Relaxed point defects in SbMgCu (F-43m)

Each is one defect in a periodic cell, named by the atoms that it adds and removes. Nearby atoms may have rearranged, and its site needn't be the most stable one. Unless it was free, the lattice is the bulk crystal's, which may come from another functional.

One interstitial H atom (Cu16HMg16Sb16), relaxed in r2SCAN with the lattice free:
49
Lattice="6.3409 -6.08 -6.3409 6.1675 6.1087 6.1394 6.1394 -6.1087 6.1675" pbc="T T T"
Cu 7.863 -4.607 -4.795
Cu 7.84 -7.607 -1.681
Cu 4.668 -4.512 -1.643
Mg 9.449 -6.074 -0.225
Sb 9.351 -3.035 -0.159
Sb 9.381 -9.15 -0.146
Mg 12.36 -3.056 -0.057
Mg 6.251 -3.014 -0.115
Sb 6.262 0.018 -0.094
Mg 9.328 0.045 -0.111
Sb 3.096 -3.023 -0.04
Sb 12.295 -0.019 0.008
Cu 11.062 -7.641 1.241
Cu 7.825 -4.598 1.384
Cu 4.668 -1.517 1.476
Cu 10.788 -1.514 1.515
Sb 9.599 -6.076 2.704
Sb 12.449 -9.15 2.922
Mg 12.528 -6.074 2.855
Mg 9.283 -8.946 3.021
Sb 6.218 -3.105 3.024
Mg 9.304 -3.071 2.999
Sb 12.462 -3.035 2.953
Mg 6.229 0.027 3.007
Sb 9.286 0.032 3.017
Mg 12.414 0.045 2.975
Mg 6.332 -6.094 3.085
Mg 3.096 -3.04 3.087
Sb 3.093 -0.013 3.052
Cu 17.098 -4.607 4.44
Cu 13.984 -7.607 4.464
H 7.805 -6.18 4.498
Cu 10.919 -4.598 4.478
Cu 7.765 -1.536 4.538
Cu 4.638 1.532 4.573
Cu 7.485 4.53 4.818
Mg 9.218 -6.094 5.971
Sb 12.397 0.018 6.041
Mg 6.211 -3.102 6.092
Sb 9.279 -3.105 6.085
Mg 12.418 -3.014 6.052
Sb 6.237 -0.017 6.067
Mg 9.297 0.027 6.074
Cu 13.946 -4.512 7.635
Cu 10.827 -1.517 7.635
Cu 7.73 1.532 7.665
Mg 9.216 -3.04 9.208
Sb 12.343 -3.023 9.207
Sb 9.251 -0.013 9.21
